Relaxed point defects in Cu2ZnGeTe4 (I-42m)

Each is one defect in a periodic cell, named by the atoms that it adds and removes. Nearby atoms may have rearranged, and its site needn't be the most stable one. Unless it was free, the lattice is the bulk crystal's, which may come from another functional.

One Te vacancy (Cu12Ge6Te23Zn6), relaxed in r2SCAN+rVV10:
47
Lattice="2.9982 -8.9946 -5.9555 2.9982 8.9946 -5.9555 11.9927 23.9855 0" pbc="T T T"
Te 7.583 4.536 -10.333
Te 13.5 16.493 -10.32
Cu 5.756 3.29 -9.255
Cu 9.033 6.086 -8.937
Cu 8.944 11.942 -8.928
Cu 11.969 14.989 -8.938
Cu 15.004 18.002 -8.938
Cu 15.017 23.97 -8.883
Te 4.583 -1.411 -7.465
Te 4.508 4.502 -7.486
Te 7.52 7.545 -7.547
Te 10.52 10.516 -7.549
Te 7.509 13.508 -7.543
Te 13.489 13.488 -7.543
Te 10.492 16.498 -7.495
Te 13.551 19.528 -7.527
Te 13.532 25.521 -7.532
Ge 6.31 0.32 -6.269
Zn 3.079 -2.922 -5.957
Ge 6.031 6.048 -5.982
Ge 6.012 12.013 -5.992
Ge 12.045 18.021 -5.991
Zn 3.04 2.955 -5.868
Zn 9.028 9.032 -5.95
Ge 12.002 11.996 -5.947
Zn 8.937 15.017 -5.886
Ge 12.06 24.05 -5.938
Zn 9.37 21.364 -5.661
Te 4.584 1.412 -4.451
Te 7.432 16.591 -4.458
Te 7.439 4.493 -4.36
Te 4.458 7.472 -4.388
Te 7.54 10.584 -4.379
Te 10.532 13.525 -4.385
Te 13.475 16.459 -4.393
Te 10.502 19.435 -4.365
Te 13.489 22.49 -4.367
Te 13.503 28.501 -4.373
Cu 6.289 8.752 -3.312
Cu 3.025 0.009 -3.019
Cu 9.067 12.039 -2.951
Cu 8.964 17.948 -2.971
Cu 11.993 20.966 -2.978
Cu 2.966 6.012 -2.93
Te 1.534 1.512 -1.608
Te 7.574 13.593 -1.611
Zn 0.024 0.022 -0.045
